Computed properties of Ba4Sr2N3H3 (C2/m)

Ba4Sr2N3H3 was built from Ba2NH (P-3m1; itself a randomly generated crystal) by replacing 33.3% of the Ba by Sr in an ordered pattern.

How was it computed?
VASP relaxed the cell in PBEsol, with PBE PAW potentials (H, N, Sr_sv, Ba_sv_GW), a 520 eV cutoff, Gaussian smearing of 0.02 eV. That geometry also served for the hybrid HSE06 (Quantum ESPRESSO).

Computing times, on virtual CPUs of a shared Intel Xeon server
Method | k-points | One run
PBEsol (VASP) | 4×4×4 | not given
HSE06 (Quantum ESPRESSO) | 2×2×2 | 3.3 min on 12 CPUs
One run is the wall time to compute the 12-atom cell from scratch, at fixed geometry with those k-points, plus any analysis of its bands, orbitals and charges, which differs between methods.

Where are the atoms?
The crystal is monoclinic (C2/m). Its primitive cell in extended XYZ format, in Å:
12
Lattice="0.0254 6.6074 0.0201 -5.7094 -3.3257 0.0201 -0.0359 0.0207 6.6425" pbc="T T T"
H -5.584 -3.109 0.02
H -3.923 -0.231 0.02
H -1.886 3.296 0.02
N -5.695 -3.26 3.341
N -3.848 -0.06 3.341
N -1.904 3.307 3.341
Sr -5.709 -1.119 4.765
Sr -3.835 -2.201 1.918
Ba -3.811 2.207 4.854
Ba -1.905 5.508 4.854
Ba -1.903 1.106 1.829
Ba 0.002 4.407 1.829

What does the calculation predict?
Band gap (eV): PBEsol gives 1.70, HSE06 gives 2.57
Formation energy (eV/atom): PBEsol gives −0.645
Volume per atom (Å³): PBEsol gives 20.83
Mean static permittivity: PBEsol gives 20.0
Bulk modulus (GPa): PBEsol gives 37
Harmonic-mean hole mass (m_e): PBEsol gives 1.03

In PBEsol the gap is direct in this ordered cell; the valence edge is mainly N p; the conduction edge is mainly Ba d and Sr d.

What is known of its stability?
At 0 K, PBEsol finds no imaginary vibration at the zone centre.